Relaxed point defects in TeSeCd2 (I-42d)

Each is one defect in a periodic cell, named by the atoms that it adds and removes. Nearby atoms may have rearranged, and its site needn't be the most stable one. Unless it was free, the lattice is the bulk crystal's, which may come from another functional.

One Se vacancy (Cd24Se11Te12, charge +2), relaxed in r2SCAN:
47
Lattice="3.1731 -9.5192 -6.3337 3.1731 9.5192 -6.3337 9.5192 -3.1731 6.3337" pbc="T T T"
Te 6.269 -3.217 -9.557
Cd 8.32 -1.844 -8.384
Cd 4.341 1.849 -8.384
Cd 4.784 -4.975 -7.907
Se 6.348 -6.393 -6.339
Te 9.44 -3.167 -6.269
Te 3.181 3.153 -6.274
Cd 11.227 -1.547 -4.853
Cd 4.869 -7.978 -4.808
Cd 14.138 -4.732 -4.81
Cd 4.922 4.799 -4.803
Cd 7.746 -4.845 -4.734
Cd 4.484 -2.013 -4.338
Cd 8.209 2.003 -4.266
Se 12.594 -3.213 -3.254
Se 6.418 -9.469 -3.233
Te 9.527 -6.352 -3.174
Te 3.24 -6.304 -3.212
Se 12.705 3.154 -3.169
Te 9.503 6.326 -3.167
Se 6.37 -3.256 -3.092
Te 9.587 -0.06 -3.1
Te 3.154 0.055 -3.143
Se 6.299 3.275 -3.092
Cd 11.109 -10.976 -1.642
Cd 8.007 -8.1 -1.582
Cd 11.033 -4.59 -1.583
Cd 1.551 -1.708 -1.587
Cd 4.738 -4.642 -1.474
Cd 7.903 -1.718 -1.546
Cd 4.802 1.701 -1.548
Cd 11.151 1.741 -1.528
Cd 7.935 4.688 -1.491
Te 12.681 -6.348 -0.103
Se 9.569 -9.531 -0.017
Te 6.391 -6.373 -0.023
Se 9.488 -3.18 0.008
Se 3.173 -3.12 -0.004
Te 6.395 0.029 0.007
Se 9.522 3.176 -0.008
Cd 10.979 -7.9 1.54
Cd 4.699 -1.575 1.542
Cd 8.078 -4.765 1.606
Cd 10.907 -1.612 1.572
Cd 8.103 1.609 1.597
Se 9.529 0.002 3.155
Te 9.491 -3.167 6.305

One Se vacancy (Cd24Se11Te12, charge -2), relaxed in r2SCAN:
47
Lattice="3.1731 -9.5192 -6.3337 3.1731 9.5192 -6.3337 9.5192 -3.1731 6.3337" pbc="T T T"
Te 6.338 0.001 -12.65
Se 9.494 -0.005 -9.468
Te 6.507 -2.979 -9.263
Te 6.258 2.948 -9.255
Cd 4.799 -4.821 -7.953
Cd 4.796 0.891 -7.394
Cd 7.887 -0.778 -7.275
Te 9.467 -3.182 -6.453
Se 6.34 -6.369 -6.363
Se 12.623 -0.026 -6.303
Te 3.272 3.202 -6.273
Se 6.362 6.32 -6.328
Cd 4.765 -1.074 -5.432
Cd 7.927 1.17 -5.286
Cd 7.728 -4.666 -4.784
Cd 4.877 -7.897 -4.691
Cd 14.209 -4.832 -4.657
Cd 11.18 -1.719 -4.738
Cd 4.909 4.809 -4.584
Se 6.183 -2.984 -3.403
Se 6.468 2.991 -3.354
Te 9.487 -6.318 -3.237
Te 3.168 -0.03 -3.203
Te 9.541 -0.008 -3.16
Se 12.709 3.155 -3.151
Te 9.518 6.339 -3.163
Se 12.717 -3.207 -3.15
Cd 4.768 -4.569 -1.753
Cd 7.867 -1.79 -1.704
Cd 4.785 1.745 -1.682
Cd 7.879 4.521 -1.664
Cd 11.076 -10.953 -1.551
Cd 7.918 -8.027 -1.606
Cd 11.141 -4.697 -1.588
Cd 1.611 -1.724 -1.56
Cd 11.144 1.673 -1.546
Te 6.394 -6.203 -0.05
Se 9.554 -3.134 -0.056
Te 6.338 -0.02 -0.042
Se 9.547 3.181 0
Te 12.613 -6.481 0.077
Cd 8.057 1.588 1.541
Cd 8.139 -4.714 1.575
Cd 4.595 -1.561 1.59
Cd 10.992 -1.534 1.583
Cd 10.979 -8.122 1.726
Se 9.5 0.029 3.177

One Te vacancy (Cd24Se12Te11, charge +2), relaxed in r2SCAN:
47
Lattice="3.1731 -9.5192 -6.3337 3.1731 9.5192 -6.3337 9.5192 -3.1731 6.3337" pbc="T T T"
Te 6.398 -3.16 -9.513
Se 9.562 -0.038 -9.479
Te 6.3 3.156 -9.499
Cd 4.763 -4.843 -7.888
Cd 7.904 -1.402 -7.885
Cd 4.772 1.404 -7.872
Se 6.385 -6.312 -6.365
Te 9.497 -3.153 -6.36
Te 3.177 -3.125 -6.339
Se 6.351 0.006 -6.293
Se 12.686 -0.01 -6.302
Te 3.171 3.134 -6.332
Te 9.523 3.164 -6.304
Se 6.361 6.303 -6.291
Cd 11.185 -1.605 -4.762
Cd 4.877 4.69 -4.762
Cd 7.82 -4.71 -4.744
Cd 4.899 -1.57 -4.727
Cd 7.805 1.588 -4.721
Cd 5.28 -7.571 -4.393
Cd 13.772 -5.12 -4.405
Te 9.518 -6.359 -3.182
Se 6.315 -3.188 -3.163
Se 12.67 -3.142 -3.157
Te 9.521 -0.009 -3.167
Se 12.668 3.136 -3.187
Se 6.342 3.169 -3.16
Te 9.533 6.289 -3.166
Te 3.155 0.049 -3.148
Cd 10.763 -10.61 -1.956
Cd 1.946 -2.095 -1.928
Cd 4.784 -4.665 -1.562
Cd 11.066 -4.616 -1.586
Cd 7.925 -1.738 -1.625
Cd 4.808 1.71 -1.561
Cd 11.129 1.655 -1.579
Cd 7.878 4.631 -1.569
Cd 7.939 -8.043 -1.543
Se 9.511 3.151 -0.061
Se 9.504 -3.164 -0.024
Te 6.36 -0.03 -0.015
Cd 10.994 -7.91 1.527
Cd 8.106 -4.751 1.541
Cd 10.936 -1.605 1.547
Cd 8.047 1.584 1.536
Cd 4.665 -1.596 1.56
Se 9.564 0.045 3.146

One Te vacancy (Cd24Se12Te11, charge -2), relaxed in r2SCAN:
47
Lattice="3.1731 -9.5192 -6.3337 3.1731 9.5192 -6.3337 9.5192 -3.1731 6.3337" pbc="T T T"
Te 6.255 -2.98 -9.7
Cd 4.715 -4.848 -8.129
Cd 7.949 -1.454 -7.983
Cd 4.784 1.467 -8.021
Cd 14.146 -2.382 -6.897
Se 6.316 -6.255 -6.454
Te 9.535 -3.175 -6.364
Se 6.34 -0.01 -6.372
Se 12.774 -0.019 -6.249
Cd 4.877 -8.365 -5.317
Cd 14.151 -4.448 -5.105
Cd 7.798 -4.794 -4.794
Cd 4.858 -1.605 -4.791
Cd 7.789 1.608 -4.802
Cd 4.86 4.857 -4.82
Cd 11.211 -1.537 -4.709
Te 3.299 -6.555 -3.411
Se 6.362 -9.507 -3.199
Te 9.523 -6.383 -3.183
Se 6.331 -3.194 -3.198
Te 3.153 0.005 -3.212
Se 6.333 3.239 -3.245
Se 12.626 -3.189 -3.137
Te 9.471 0.041 -3.132
Cd 4.703 -4.742 -1.703
Cd 4.731 1.786 -1.669
Cd 11.17 1.829 -1.652
Cd 7.996 -8.171 -1.566
Cd 7.869 -1.723 -1.555
Cd 7.991 4.606 -1.639
Cd 11.06 -4.624 -1.547
Cd 1.754 -0.91 -0.819
Se 3.198 -3.164 -0.091
Te 12.708 0.01 -0.063
Te 12.665 -6.39 -0.019
Te 6.395 -6.347 -0.026
Se 9.477 -3.16 0.026
Te 6.273 0.029 -0.005
Se 9.486 3.104 -0.001
Cd 4.642 -1.671 1.632
Cd 10.936 -1.497 1.596
Cd 8.134 1.46 1.639
Cd 10.947 -7.894 1.746
Cd 8.122 -4.825 1.679
Te 6.467 -3.133 3.24
Se 9.696 -6.161 3.35
Se 9.431 -0.149 3.285

One Te vacancy (Cd24Se12Te11, charge -1, atomic moments summing to 0.5 μB), relaxed in r2SCAN:
47
Lattice="3.1731 -9.5192 -6.3337 3.1731 9.5192 -6.3337 9.5192 -3.1731 6.3337" pbc="T T T"
Te 6.235 -3.001 -9.696
Cd 4.71 -4.868 -8.098
Cd 7.904 -1.468 -7.97
Cd 4.769 1.463 -7.986
Se 6.267 -6.337 -6.431
Te 9.489 -3.192 -6.362
Se 6.315 -0.013 -6.343
Cd 4.767 -8.324 -5.226
Cd 14.189 -4.433 -5.122
Cd 7.746 -4.819 -4.795
Cd 11.191 -1.533 -4.758
Cd 7.788 1.605 -4.795
Cd 4.863 4.848 -4.797
Cd 4.829 -1.596 -4.746
Te 3.269 -6.521 -3.36
Se 6.317 -9.53 -3.232
Te 9.522 -6.38 -3.203
Se 6.326 -3.19 -3.185
Se 12.68 -3.163 -3.227
Se 6.325 3.223 -3.226
Te 3.105 0.001 -3.131
Te 9.493 0.043 -3.144
Cd 4.709 -4.695 -1.655
Cd 11.183 1.814 -1.653
Cd 7.983 -8.163 -1.606
Cd 11.1 -4.622 -1.613
Cd 7.906 -1.734 -1.566
Cd 4.749 1.756 -1.639
Cd 7.962 4.607 -1.624
Cd 1.545 -1.033 -0.918
Cd 11.25 -11.724 -0.775
Se 9.629 -9.584 0.032
Te 12.669 -6.37 -0.026
Te 6.401 -6.347 -0.02
Se 9.524 -3.176 0.002
Se 3.173 -3.102 -0.038
Te 6.337 0.028 0.004
Te 12.694 0.005 -0.036
Se 9.534 3.154 0
Cd 4.699 -1.641 1.646
Cd 10.927 -1.511 1.616
Cd 10.953 -7.899 1.699
Cd 8.157 -4.821 1.666
Cd 8.165 1.488 1.656
Te 6.49 -3.161 3.277
Se 9.41 -0.177 3.327
Se 9.713 -6.168 3.358

One interstitial Se atom (Cd24Se13Te12, charge -2), relaxed in r2SCAN:
49
Lattice="3.1731 -9.5192 -6.3337 3.1731 9.5192 -6.3337 9.5192 -3.1731 6.3337" pbc="T T T"
Te 6.422 -3.201 -9.445
Te 6.308 3.179 -9.42
Cd 4.637 -4.889 -7.978
Cd 7.967 -1.331 -7.967
Cd 4.701 1.446 -7.879
Se 6.081 -6.344 -6.393
Se 6.313 -0.002 -6.368
Te 15.85 -3.164 -6.334
Te 3.273 -3.129 -6.256
Te 9.557 -2.839 -6.305
Cd 7.947 -4.876 -4.878
Cd 4.813 4.759 -4.909
Cd 4.814 -7.882 -4.753
Cd 7.78 1.581 -4.821
Cd 14.248 -4.784 -4.679
Cd 5.015 -1.597 -4.68
Cd 11.254 -1.454 -4.633
Se 6.291 3.202 -3.469
Se 6.443 -3.31 -3.26
Se 6.381 -9.452 -3.238
Se 12.703 -3.171 -3.161
Te 3.221 0.023 -3.186
Te 9.459 0.065 -3.093
Te 9.473 6.255 -3.075
Te 9.607 -6.317 -2.838
Cd 11.076 -10.982 -1.593
Cd 4.801 -4.591 -1.604
Cd 8.003 -1.916 -1.621
Cd 1.583 -1.653 -1.622
Cd 4.803 1.713 -1.583
Cd 11.137 1.796 -1.608
Cd 7.956 -8.104 -1.526
Cd 7.825 4.575 -1.515
Cd 11.215 -4.571 -1.44
Se 3.125 -3.173 -0.087
Te 6.351 -6.339 -0.013
Te 6.332 -0.411 -0.043
Te 12.579 -0.035 -0.043
Se 6.307 3.102 -0.016
Se 9.584 -9.51 0.059
Se 9.582 -3.187 0.1
Se 9.738 3.196 0.055
Cd 7.913 1.62 1.461
Cd 11.044 -7.9 1.575
Cd 8.031 -4.748 1.595
Cd 4.58 -1.721 1.626
Cd 10.933 -1.534 1.676
Se 9.559 -6.319 3.123
Se 9.383 0.042 3.116

One interstitial Se atom (Cd24Se13Te12, charge -1, atomic moments summing to 0.7 μB), relaxed in r2SCAN:
49
Lattice="3.1731 -9.5192 -6.3337 3.1731 9.5192 -6.3337 9.5192 -3.1731 6.3337" pbc="T T T"
Te 6.409 -3.178 -9.413
Te 6.301 3.189 -9.447
Cd 4.602 -4.869 -8.008
Cd 7.933 -1.279 -7.954
Cd 4.719 1.458 -7.871
Se 6.062 -6.336 -6.433
Se 6.289 6.29 -6.353
Te 3.199 -3.108 -6.332
Te 9.547 -2.816 -6.324
Se 6.332 0.053 -6.31
Se 9.473 -6.379 -6.17
Cd 7.753 -4.711 -4.984
Cd 4.791 -7.878 -4.767
Cd 14.268 -4.78 -4.695
Cd 4.926 -1.566 -4.732
Cd 11.297 -1.434 -4.676
Cd 7.829 1.589 -4.725
Cd 4.873 4.727 -4.726
Se 6.349 -9.46 -3.271
Se 6.353 -3.256 -3.255
Se 12.738 -3.143 -3.197
Te 3.197 0.014 -3.151
Se 6.372 3.179 -3.221
Te 9.525 0.041 -3.068
Te 9.491 6.262 -3.1
Te 9.515 -6.325 -3.022
Cd 8.006 -1.92 -1.66
Cd 11.077 -10.986 -1.612
Cd 7.904 -8.119 -1.579
Cd 4.774 -4.611 -1.587
Cd 11.18 -4.581 -1.607
Cd 1.601 -1.702 -1.585
Cd 11.222 1.756 -1.579
Cd 4.779 1.672 -1.481
Cd 7.915 4.634 -1.392
Te 6.33 -0.407 -0.068
Se 9.581 -9.47 -0.007
Te 6.354 -6.35 -0.009
Se 9.58 -3.233 0.027
Te 12.664 -0.027 0.042
Se 9.761 3.164 0.046
Cd 8.027 1.486 1.376
Cd 11.03 -7.892 1.562
Cd 8.054 -4.757 1.589
Cd 4.575 -1.727 1.628
Cd 10.947 -1.601 1.621
Se 9.569 -6.322 3.13
Se 9.416 -0.005 3.09
Te 9.506 -3.168 6.309

One interstitial Te atom (Cd24Se12Te13, charge -2), loosely relaxed in r2SCAN:
49
Lattice="3.1731 -9.5192 -6.3337 3.1731 9.5192 -6.3337 9.5192 -3.1731 6.3337" pbc="T T T"
Te 7.35 -3.917 -8.57
Cd 4.854 -4.949 -8.01
Cd 4.991 1.28 -7.923
Cd 8.116 -1.408 -7.784
Te 3.266 -3.171 -6.455
Se 6.304 -6.513 -6.254
Te 9.476 3.15 -6.342
Se 6.432 -0.129 -6.245
Te 9.776 -2.886 -5.99
Te 2.796 6.27 -5.408
Cd 13.649 -4.4 -5.263
Cd 7.826 -4.704 -4.997
Cd 4.951 4.461 -4.891
Cd 4.786 -7.969 -4.693
Cd 4.803 -1.577 -4.677
Cd 7.992 1.378 -4.721
Cd 11.538 -1.373 -4.506
Se 6.415 -3.178 -3.256
Se 6.353 2.834 -3.309
Se 6.342 -9.538 -3.202
Te 3.139 -6.289 -3.159
Te 9.452 -6.307 -3.221
Se 12.788 -3.239 -3.103
Te 9.437 6.356 -3.103
Te 2.989 -0.231 -2.992
Te 9.695 0.055 -2.96
Cd 11.049 -10.651 -1.859
Cd 7.301 4.819 -1.763
Cd 4.848 -4.6 -1.66
Cd 7.879 -8.017 -1.632
Cd 11.059 -4.643 -1.602
Cd 7.957 -1.727 -1.618
Cd 4.656 1.615 -1.637
Cd 11.125 1.918 -1.32
Cd 1.206 -1.935 -1.198
Se 8.957 3.392 -0.316
Te 12.516 -12.285 -0.182
Se 9.527 -9.39 -0.055
Te 12.741 -0.411 -0.132
Se 3.284 -3.293 -0.026
Se 9.463 -3.229 0.001
Te 6.317 -0.045 -0.037
Cd 7.994 1.718 1.427
Cd 11.01 -7.824 1.502
Cd 4.623 -1.655 1.541
Cd 7.976 -4.755 1.616
Cd 11.036 -1.74 1.609
Se 9.59 0.156 2.92
Se 9.48 -6.363 3.074

One interstitial Te atom (Cd24Se12Te13, charge -1, atomic moments summing to 0.6 μB), loosely relaxed in r2SCAN:
49
Lattice="3.1731 -9.5192 -6.3337 3.1731 9.5192 -6.3337 9.5192 -3.1731 6.3337" pbc="T T T"
Te 7.159 -3.691 -8.822
Cd 4.952 1.266 -8.001
Cd 4.807 -4.892 -7.932
Cd 8.076 -1.303 -7.778
Te 3.206 -3.165 -6.379
Se 6.349 -6.426 -6.3
Te 9.499 3.163 -6.324
Te 9.638 -3.048 -6.169
Se 6.385 -0.061 -6.233
Cd 13.688 -4.397 -5.208
Te 2.703 6.156 -5.229
Cd 5.045 4.376 -5.053
Cd 7.817 -4.76 -4.838
Cd 4.849 -7.92 -4.733
Cd 4.802 -1.561 -4.669
Cd 11.373 -1.491 -4.656
Cd 7.951 1.447 -4.703
Se 6.338 2.94 -3.269
Se 6.355 -9.499 -3.202
Te 3.17 -6.308 -3.162
Te 9.502 -6.339 -3.188
Se 6.397 -3.162 -3.225
Se 12.65 3.136 -3.173
Se 12.699 -3.22 -3.138
Te 3.005 -0.21 -2.981
Te 9.642 -0.001 -3.041
Cd 11.097 -10.68 -1.803
Cd 7.556 4.807 -1.839
Cd 7.905 -8.023 -1.602
Cd 4.849 -4.609 -1.648
Cd 11.058 -4.638 -1.569
Cd 7.95 -1.731 -1.59
Cd 4.662 1.629 -1.645
Cd 11.12 1.802 -1.366
Cd 1.225 -1.948 -1.169
Se 9.08 3.34 -0.315
Te 12.724 -0.405 -0.175
Te 12.561 -12.362 -0.133
Se 9.519 -9.444 -0.036
Se 3.275 -3.262 -0.02
Se 9.484 -3.205 0.024
Te 6.328 -0.01 -0.042
Cd 8.037 1.694 1.446
Cd 4.629 -1.599 1.542
Cd 10.974 -7.877 1.56
Cd 8.037 -4.774 1.619
Cd 11.042 -1.716 1.643
Se 9.604 0.155 2.977
Te 6.337 -3.11 3.165

Cd in place of one Se atom (Cd25Se11Te12, charge +4), relaxed in r2SCAN:
48
Lattice="3.1731 -9.5192 -6.3337 3.1731 9.5192 -6.3337 9.5192 -3.1731 6.3337" pbc="T T T"
Te 6.257 -3.224 -9.561
Cd 4.376 1.781 -8.531
Cd 8.319 -1.845 -8.404
Cd 4.784 -4.967 -7.892
Se 6.328 -6.361 -6.303
Te 9.41 -3.197 -6.295
Cd 14.195 -4.725 -4.851
Cd 11.243 -1.595 -4.923
Cd 4.9 4.97 -4.867
Cd 4.906 -8.029 -4.814
Cd 7.763 -4.856 -4.699
Cd 4.637 1.779 -4.521
Cd 4.466 -2.085 -4.313
Cd 8.306 1.964 -4.273
Se 12.589 -3.267 -3.325
Se 6.434 -9.483 -3.228
Te 9.535 -6.367 -3.175
Te 3.28 -6.341 -3.242
Se 6.387 -3.259 -3.092
Te 9.623 -0.135 -3.114
Se 6.312 3.255 -3.133
Te 3.118 0.019 -3.045
Cd 11.027 1.881 -1.757
Cd 11.104 -11.007 -1.714
Cd 8.049 -8.136 -1.594
Cd 11.059 -4.617 -1.626
Cd 7.917 -1.755 -1.552
Cd 4.798 -4.715 -1.521
Cd 1.389 -1.945 -1.436
Cd 8.092 4.81 -1.369
Cd 4.848 1.719 -1.302
Se 9.596 -9.592 -0.059
Te 12.701 -6.33 -0.119
Se 3.271 -3.132 -0.061
Te 12.662 -0.032 -0.077
Te 6.424 -6.424 -0.047
Se 9.514 -3.22 -0.034
Te 6.462 -0.022 0.038
Se 9.564 3.134 -0.004
Cd 11.057 -7.995 1.447
Cd 8.108 -4.801 1.54
Cd 4.701 -1.558 1.564
Cd 10.774 -1.624 1.568
Cd 8.102 1.615 1.62
Se 9.596 -6.418 3.058
Te 6.353 -3.244 3.094
Se 9.544 0.019 3.163
Te 9.526 -3.159 6.246

Cd in place of one Se atom (Cd25Se11Te12, charge -2), loosely relaxed in r2SCAN:
48
Lattice="3.1731 -9.5192 -6.3337 3.1731 9.5192 -6.3337 9.5192 -3.1731 6.3337" pbc="T T T"
Te 6.313 -3.286 -9.684
Cd 7.398 -0.947 -8.414
Cd 5.197 0.942 -8.387
Cd 4.706 -4.804 -7.917
Te 9.165 -2.833 -6.533
Te 3.525 2.812 -6.464
Se 6.368 -6.241 -6.379
Se 6.353 6.272 -6.27
Te 15.787 -3.12 -6.241
Te 9.644 3.123 -6.181
Cd 6.329 -0.013 -6.023
Cd 11.052 -1.555 -4.885
Cd 4.922 -7.796 -4.805
Cd 14.023 -4.853 -4.812
Cd 7.807 -4.596 -4.808
Cd 4.937 4.551 -4.768
Cd 4.9 -1.661 -4.569
Cd 7.826 1.572 -4.558
Se 12.556 -3.188 -3.365
Se 6.399 -9.449 -3.309
Te 9.511 -6.266 -3.243
Te 3.171 -6.241 -3.234
Te 9.533 6.337 -3.121
Se 6.345 -3.317 -2.977
Te 3.078 -0.045 -2.996
Te 9.63 -0.028 -3.001
Se 12.696 3.132 -3.043
Se 6.4 3.246 -2.972
Cd 11.14 -10.929 -1.626
Cd 7.916 -8.003 -1.641
Cd 11.134 -4.591 -1.6
Cd 7.981 -1.789 -1.554
Cd 4.749 1.715 -1.565
Cd 4.796 -4.789 -1.418
Cd 1.519 -1.744 -1.409
Cd 11.31 1.538 -1.394
Cd 7.806 4.845 -1.4
Se 9.462 -9.536 -0.078
Se 9.481 3.118 -0.115
Te 12.61 -6.339 0.026
Te 6.381 -0.018 -0.008
Se 9.605 -3.163 0.067
Cd 10.856 -7.905 1.518
Cd 8.158 -4.757 1.645
Cd 4.672 -1.621 1.561
Cd 11.138 -1.568 1.573
Cd 8.065 1.614 1.578
Se 9.569 0.018 3.11

Cd in place of one Se atom (Cd25Se11Te12, charge -4), relaxed in r2SCAN:
48
Lattice="3.1731 -9.5192 -6.3337 3.1731 9.5192 -6.3337 9.5192 -3.1731 6.3337" pbc="T T T"
Te 6.387 -2.94 -9.304
Cd 4.627 1.509 -8.003
Cd 4.718 -4.717 -7.879
Cd 8.376 -0.646 -7.524
Cd 5.671 -0.687 -6.963
Te 9.4 -3.281 -6.552
Se 6.316 -6.27 -6.349
Te 15.78 -3.151 -6.264
Te 3.166 3.304 -6.274
Te 3.313 -2.942 -6.16
Se 6.317 6.312 -6.242
Te 9.352 2.94 -6.088
Cd 7.363 0.716 -5.12
Cd 10.999 -1.6 -4.962
Cd 4.846 -7.834 -4.757
Cd 7.79 -4.696 -4.735
Cd 14.08 -4.784 -4.646
Cd 4.841 4.819 -4.495
Cd 5.372 -1.164 -4.249
Se 6.558 -9.336 -3.381
Se 12.481 -3.086 -3.379
Se 6.399 2.999 -3.323
Te 3.126 -6.23 -3.19
Te 9.484 -0.003 -3.187
Te 9.509 6.323 -3.152
Te 9.563 -6.25 -3.121
Se 12.657 3.177 -3.136
Te 3.049 0.008 -2.989
Se 6.368 -3.329 -2.927
Cd 7.857 4.473 -1.667
Cd 11.068 -10.937 -1.572
Cd 8.07 -1.795 -1.56
Cd 11.055 1.705 -1.584
Cd 4.769 1.817 -1.606
Cd 7.913 -7.9 -1.544
Cd 11.232 -4.544 -1.544
Cd 1.501 -1.774 -1.454
Cd 4.769 -4.771 -1.367
Te 6.43 0.026 -0.062
Se 9.465 -9.473 -0.019
Se 9.505 3.176 0.02
Se 9.582 -3.198 0.102
Cd 10.974 -7.803 1.476
Cd 7.996 -4.832 1.534
Cd 4.717 -1.584 1.498
Cd 11.021 -1.521 1.635
Cd 8.051 1.617 1.628
Se 9.523 0.062 3.231

Cd in place of one Se atom (Cd25Se11Te12, charge -1, atomic moments summing to 0.5 μB), relaxed in r2SCAN:
48
Lattice="3.1731 -9.5192 -6.3337 3.1731 9.5192 -6.3337 9.5192 -3.1731 6.3337" pbc="T T T"
Te 6.304 -3.289 -9.695
Cd 7.402 -0.986 -8.424
Cd 5.176 0.966 -8.401
Cd 4.724 -4.825 -7.924
Te 9.202 -2.849 -6.541
Te 3.484 2.827 -6.485
Se 6.378 -6.242 -6.374
Te 3.193 -3.102 -6.293
Te 15.803 -3.135 -6.266
Se 6.343 6.291 -6.288
Te 9.534 3.079 -6.188
Cd 6.335 0.001 -6.017
Cd 11.106 -1.558 -4.918
Cd 4.931 -7.813 -4.824
Cd 14.029 -4.847 -4.83
Cd 7.849 -4.622 -4.815
Cd 4.912 4.574 -4.805
Cd 4.888 -1.64 -4.433
Cd 7.838 1.553 -4.413
Se 12.563 -3.194 -3.361
Se 6.38 -9.449 -3.293
Te 3.183 -6.25 -3.254
Te 9.517 -6.284 -3.206
Se 12.691 3.141 -3.089
Te 9.523 6.346 -3.132
Se 6.378 -3.313 -2.991
Te 9.651 -0.08 -2.996
Te 3.072 -0.005 -2.995
Se 6.361 3.258 -2.999
Cd 11.141 -10.935 -1.622
Cd 7.906 -8.014 -1.623
Cd 11.135 -4.592 -1.587
Cd 7.969 -1.787 -1.511
Cd 4.76 1.722 -1.544
Cd 4.771 -4.756 -1.447
Cd 1.514 -1.754 -1.444
Cd 11.295 1.567 -1.433
Cd 7.827 4.821 -1.434
Se 9.508 -9.488 -0.068
Se 9.477 3.114 -0.117
Te 6.37 -0.014 0.01
Se 9.571 -3.204 0.08
Cd 10.923 -7.87 1.521
Cd 11.103 -1.564 1.547
Cd 8.084 -4.787 1.634
Cd 4.647 -1.615 1.568
Cd 8.073 1.609 1.585
Se 9.569 0.013 3.118

Cd in place of one Te atom (Cd25Se12Te11, charge -2), loosely relaxed in r2SCAN:
48
Lattice="3.1731 -9.5192 -6.3337 3.1731 9.5192 -6.3337 9.5192 -3.1731 6.3337" pbc="T T T"
Te 6.189 -2.986 -9.772
Cd 4.805 -4.791 -8.105
Cd 7.884 -1.416 -8.126
Cd 4.719 1.458 -8.001
Se 6.517 -6.105 -6.503
Te 9.553 -3.071 -6.489
Te 3.203 -3.181 -6.363
Se 6.335 -0.007 -6.414
Cd 3.364 9.315 -6.339
Se 12.559 0.198 -6.24
Se 6.639 6.065 -6.141
Cd 4.811 -7.745 -5.285
Cd 13.844 -4.505 -5.324
Cd 7.924 -4.629 -4.806
Cd 4.871 -1.533 -4.768
Cd 11.205 -1.539 -4.756
Cd 7.773 1.576 -4.816
Cd 4.796 4.762 -4.726
Se 6.242 -9.386 -3.343
Te 3.228 -6.379 -3.218
Te 9.538 -6.324 -3.195
Se 6.368 -3.165 -3.198
Se 12.622 -3.187 -3.211
Te 9.434 -0.024 -3.152
Se 6.297 3.131 -3.215
Te 3.141 -0.121 -3.072
Se 12.769 3.197 -3.059
Cd 7.849 -8.067 -1.712
Cd 7.93 4.6 -1.699
Cd 4.883 -4.757 -1.633
Cd 4.747 1.665 -1.608
Cd 11.099 1.719 -1.627
Cd 11.095 -4.604 -1.545
Cd 7.893 -1.749 -1.513
Cd 1.736 -1.973 -1.123
Cd 11.199 -10.987 -0.826
Se 9.319 2.985 -0.079
Te 12.63 -0.052 0.01
Te 6.449 -6.364 0.07
Se 9.506 -3.182 0.064
Te 6.272 -0.059 0.056
Cd 10.987 -7.864 1.657
Cd 8.086 -4.732 1.742
Cd 10.964 -1.616 1.719
Cd 8.062 1.418 1.681
Cd 4.648 -1.644 1.774
Se 9.461 -0.111 3.338
Te 6.497 -3.079 3.388

Cd in place of one Te atom (Cd25Se12Te11, charge -4), relaxed in r2SCAN:
48
Lattice="3.1731 -9.5192 -6.3337 3.1731 9.5192 -6.3337 9.5192 -3.1731 6.3337" pbc="T T T"
Se 9.438 0.013 -9.55
Te 6.374 -3.243 -9.376
Cd 4.807 -5.064 -7.891
Cd 8.05 -1.503 -7.896
Cd 4.74 1.544 -7.875
Se 6.4 0.009 -6.369
Se 12.509 0.033 -6.354
Te 3.145 3.225 -6.267
Te 9.507 3.172 -6.321
Se 6.485 6.208 -6.285
Se 6.128 -6.638 -6.213
Te 9.536 -3.233 -6.242
Cd 4.244 -8.539 -4.896
Cd 7.665 -4.921 -4.874
Cd 4.899 -1.584 -4.834
Cd 11.245 -1.591 -4.663
Cd 7.784 1.587 -4.708
Cd 4.934 4.78 -4.671
Cd 14.733 -4.185 -4.571
Te 3.188 -6.388 -3.21
Te 9.513 -6.349 -3.219
Se 6.356 -3.196 -3.231
Te 3.203 -0.069 -3.205
Te 9.518 0.035 -3.076
Se 6.371 3.172 -3.082
Se 12.657 -3.149 -3.036
Cd 7.844 -8.061 -1.674
Cd 4.78 -4.681 -1.66
Cd 7.862 -1.722 -1.566
Cd 4.663 1.737 -1.569
Cd 8.048 4.689 -1.59
Cd 11.057 -4.643 -1.549
Cd 11.123 1.879 -1.53
Cd 11.364 -10.624 -1.381
Cd 1.598 -1.892 -1.424
Te 12.693 -6.424 -0.04
Se 9.457 -3.179 0.026
Te 6.335 0.059 0.007
Se 9.767 3.508 0.056
Cd 8.176 1.84 1.333
Cd 10.928 -8.049 1.522
Cd 4.624 -1.585 1.625
Cd 10.945 -1.609 1.64
Cd 8.011 -4.751 1.669
Se 9.538 -6.443 3.04
Se 9.511 0.205 2.953
Te 6.409 -3.037 3.216
Cd 9.302 -3.361 5.639
